Relaxed structures: R-3 CrBr3(0001) on P63mc ZnO(0001)B

1 cell of CrBr3(0001) on 4 of ZnO(0001)B, with [11-20] along [11-20]; the film is strained by +2.2% and +2.2% in the plane and −2.4% along its normal. The learned potential PET-MAD placed the film on the substrate, for up to three pairs of terminations. DFT then relaxed up to 6 Å on each side of the interface, with the rest of the substrate held and the rest of the film rigid, and the same atoms of each slab alone.

The interface (18 Br, 6 Cr, 36 O and 36 Zn atoms), relaxed in r2SCAN+rVV10:
96
Lattice="6.4641 0 0 3.232 5.5981 0 0 0 53.76" pbc="T T F"
Zn 3.262 1.895 7.312
Zn 6.437 1.898 7.317
Zn 4.85 4.635 7.317
O 1.617 0.942 7.571
O 4.85 0.963 7.584
O 3.241 3.739 7.584
O 6.46 3.741 7.588
Zn 4.848 0.887 9.519
Zn 3.189 3.76 9.522
Zn 6.507 3.761 9.525
Zn 1.617 0.937 9.656
O 3.239 1.874 10.198
O 6.459 1.873 10.198
O 4.848 4.663 10.199
O 8.081 4.67 10.237
Zn 3.232 1.866 12.173
Zn 6.464 1.866 12.173
Zn 4.848 4.665 12.173
Zn 8.08 4.665 12.173
O 1.616 0.933 12.799
O 4.848 0.933 12.799
O 3.232 3.732 12.799
O 6.464 3.732 12.799
Zn 1.616 0.933 14.774
Zn 4.848 0.933 14.774
Zn 3.232 3.732 14.774
Zn 6.464 3.732 14.774
O 3.232 1.866 15.4
O 6.464 1.866 15.4
O 4.848 4.665 15.4
O 8.08 4.665 15.4
Zn 3.232 1.866 17.375
Zn 6.464 1.866 17.375
Zn 4.848 4.665 17.375
Zn 8.08 4.665 17.375
O 1.616 0.933 18.001
O 4.848 0.933 18.001
O 3.232 3.732 18.001
O 6.464 3.732 18.001
Zn 1.616 0.933 19.976
Zn 4.848 0.933 19.976
Zn 3.232 3.732 19.976
Zn 6.464 3.732 19.976
O 3.232 1.866 20.602
O 6.464 1.866 20.602
O 4.848 4.665 20.602
O 8.08 4.665 20.602
Zn 3.232 1.866 22.577
Zn 6.464 1.866 22.577
Zn 4.848 4.665 22.577
Zn 8.08 4.665 22.577
O 1.616 0.933 23.202
O 4.848 0.933 23.202
O 3.232 3.732 23.202
O 6.464 3.732 23.202
Zn 1.614 0.929 25.145
Zn 4.845 0.883 25.194
Zn 3.196 3.749 25.19
Zn 6.5 3.75 25.191
O 3.232 1.864 25.731
O 6.459 1.864 25.726
O 4.848 4.659 25.736
O 8.082 4.655 25.976
Zn 3.132 1.804 27.681
Zn 6.551 1.806 27.675
Zn 4.851 4.776 27.686
Zn 8.079 4.657 28.062
O 1.607 0.935 28.359
O 4.841 1.035 28.412
O 6.36 3.669 28.447
O 3.344 3.665 28.462
Zn 4.849 2.791 29.399
Br 2.266 0.022 31.626
Br 8.488 3.629 31.643
Br 5.306 1.967 31.685
Cr 3.136 1.896 33.082
Cr 6.431 3.802 33.092
Br 4.111 0.066 34.501
Br 7.542 2.029 34.501
Br 4.314 3.65 34.479
Br 5.453 1.895 37.694
Br 8.512 3.871 37.694
Br 5.271 5.532 37.694
Cr 6.412 0.034 39.098
Cr 6.412 3.766 39.09
Br 7.371 1.905 40.494
Br 4.321 3.866 40.494
Br 7.544 5.527 40.494
Br 2.048 0.139 43.667
Br 5.271 1.8 43.667
Br 2.221 3.761 43.667
Cr 6.412 0.034 45.063
Cr 3.18 1.9 45.071
Br 4.321 0.134 46.467
Br 1.08 1.795 46.467
Br 4.139 3.771 46.467

The slab of P63mc ZnO(0001)B alone (36 O and 36 Zn atoms), relaxed in r2SCAN+rVV10:
72
Lattice="6.4641 0 0 3.232 5.5981 0 0 0 35.84" pbc="T T F"
Zn 3.262 1.895 6.933
Zn 6.437 1.898 6.939
Zn 4.85 4.635 6.938
O 1.617 0.942 7.193
O 4.85 0.963 7.206
O 3.241 3.739 7.206
O 6.46 3.741 7.21
Zn 4.848 0.887 9.14
Zn 3.189 3.76 9.144
Zn 6.507 3.761 9.147
Zn 1.617 0.937 9.277
O 3.239 1.874 9.82
O 6.459 1.873 9.82
O 4.848 4.663 9.82
O 8.081 4.67 9.858
Zn 3.232 1.866 11.795
Zn 6.464 1.866 11.795
Zn 4.848 4.665 11.795
Zn 8.08 4.665 11.795
O 1.616 0.933 12.42
O 4.848 0.933 12.42
O 3.232 3.732 12.42
O 6.464 3.732 12.42
Zn 1.616 0.933 14.396
Zn 4.848 0.933 14.396
Zn 3.232 3.732 14.396
Zn 6.464 3.732 14.396
O 3.232 1.866 15.021
O 6.464 1.866 15.021
O 4.848 4.665 15.021
O 8.08 4.665 15.021
Zn 3.232 1.866 16.997
Zn 6.464 1.866 16.997
Zn 4.848 4.665 16.997
Zn 8.08 4.665 16.997
O 1.616 0.933 17.622
O 4.848 0.933 17.622
O 3.232 3.732 17.622
O 6.464 3.732 17.622
Zn 1.616 0.933 19.598
Zn 4.848 0.933 19.598
Zn 3.232 3.732 19.598
Zn 6.464 3.732 19.598
O 3.232 1.866 20.223
O 6.464 1.866 20.223
O 4.848 4.665 20.223
O 8.08 4.665 20.223
Zn 3.232 1.866 22.199
Zn 6.464 1.866 22.199
Zn 4.848 4.665 22.199
Zn 8.08 4.665 22.199
O 1.616 0.933 22.824
O 4.848 0.933 22.824
O 3.232 3.732 22.824
O 6.464 3.732 22.824
Zn 1.615 0.929 24.756
Zn 4.847 0.884 24.801
Zn 3.192 3.751 24.801
Zn 6.502 3.751 24.801
O 3.236 1.865 25.357
O 6.459 1.865 25.356
O 4.847 4.656 25.356
O 8.079 4.662 25.611
Zn 3.122 1.797 27.292
Zn 6.572 1.797 27.291
Zn 4.847 4.785 27.292
Zn 8.079 4.659 27.681
O 1.615 0.927 27.991
O 4.847 1.038 28.081
O 3.327 3.671 28.081
O 6.368 3.671 28.081
Zn 4.847 2.793 28.928

The strained slab of R-3 CrBr3(0001) alone (18 Br and 6 Cr atoms), relaxed in r2SCAN+rVV10:
24
Lattice="6.4641 0 0 3.232 5.5981 0 0 0 28" pbc="T T F"
Br 2.248 0.026 6.613
Br 5.266 2.022 6.613
Br 8.494 3.639 6.613
Cr 3.181 1.895 8.019
Cr 6.414 3.762 8.026
Br 4.122 0.035 9.429
Br 7.564 2.013 9.431
Br 4.323 3.64 9.429
Br 5.454 1.891 12.6
Br 8.513 3.867 12.6
Br 5.273 5.528 12.6
Cr 6.413 0.03 14.004
Cr 6.413 3.762 13.996
Br 7.373 1.901 15.4
Br 4.322 3.862 15.4
Br 7.545 5.523 15.4
Br 2.049 0.135 18.573
Br 5.273 1.796 18.573
Br 2.222 3.757 18.573
Cr 6.413 0.03 19.969
Cr 3.181 1.896 19.977
Br 4.322 0.13 21.373
Br 1.081 1.791 21.373
Br 4.141 3.767 21.373

The interface (18 Br, 6 Cr, 36 O and 36 Zn atoms), relaxed in r2SCAN+rVV10:
96
Lattice="6.4641 0 0 3.232 5.5981 0 0 0 53.76" pbc="T T F"
O 6.467 0.006 6.845
Zn 1.461 0.849 7.872
Zn 5.008 0.847 7.871
Zn 3.236 3.92 7.869
O 3.234 1.876 8.304
Zn 6.466 3.741 8.508
O 6.465 1.903 8.764
O 4.874 4.66 8.769
O 8.056 4.659 8.767
Zn 3.234 1.869 10.383
Zn 6.466 1.839 10.714
Zn 4.822 4.685 10.718
Zn 8.108 4.684 10.716
O 1.668 0.968 11.249
O 4.8 0.967 11.248
O 3.234 3.676 11.249
O 6.465 3.735 11.285
Zn 1.616 0.933 13.229
Zn 4.848 0.933 13.229
Zn 3.232 3.732 13.229
Zn 6.464 3.732 13.229
O 3.232 1.866 13.854
O 6.464 1.866 13.854
O 4.848 4.665 13.854
O 8.08 4.665 13.854
Zn 3.232 1.866 15.83
Zn 6.464 1.866 15.83
Zn 4.848 4.665 15.83
Zn 8.08 4.665 15.83
O 1.616 0.933 16.455
O 4.848 0.933 16.455
O 3.232 3.732 16.455
O 6.464 3.732 16.455
Zn 1.616 0.933 18.431
Zn 4.848 0.933 18.431
Zn 3.232 3.732 18.431
Zn 6.464 3.732 18.431
O 3.232 1.866 19.056
O 6.464 1.866 19.056
O 4.848 4.665 19.056
O 8.08 4.665 19.056
Zn 3.232 1.866 21.032
Zn 6.464 1.866 21.032
Zn 4.848 4.665 21.032
Zn 8.08 4.665 21.032
O 1.616 0.933 21.657
O 4.848 0.933 21.657
O 3.232 3.732 21.657
O 6.464 3.732 21.657
Zn 1.616 0.933 23.633
Zn 4.848 0.933 23.633
Zn 3.232 3.732 23.633
Zn 6.464 3.732 23.633
O 3.232 1.866 24.258
O 6.464 1.866 24.258
O 4.848 4.665 24.258
O 8.08 4.665 24.258
Zn 3.221 1.865 26.23
Zn 6.482 1.856 26.226
Zn 4.85 4.676 26.226
Zn 8.087 4.664 26.221
O 1.621 0.929 26.804
O 4.851 0.918 26.863
O 3.223 3.743 26.889
O 6.482 3.739 26.864
Zn 1.625 0.924 28.836
Zn 4.852 1.189 28.806
Zn 3.458 3.617 28.841
Zn 6.256 3.602 28.806
O 3.205 1.847 29.348
O 6.505 1.841 29.343
O 4.872 4.697 29.38
Br 8.453 4.533 31.941
Br 1.757 0.909 32.093
Br 4.984 2.561 32.084
Cr 6.127 0.81 33.452
Cr 2.891 2.66 33.456
Br 4.042 0.928 34.87
Br 7.266 2.543 34.87
Br 3.785 4.538 34.88
Br 1.951 0.797 38.123
Br 5.01 2.773 38.123
Br 8.233 4.434 38.123
Cr 2.91 2.668 39.519
Cr 6.142 4.534 39.526
Br 3.869 0.807 40.922
Br 7.283 2.768 40.922
Br 4.042 4.429 40.922
Br 1.769 0.702 44.096
Br 5.183 2.663 44.096
Br 8.242 4.639 44.096
Cr 6.142 0.802 45.499
Cr 6.142 4.534 45.492
Br 4.042 0.697 46.895
Br 7.101 2.673 46.895
Br 4.051 4.634 46.895
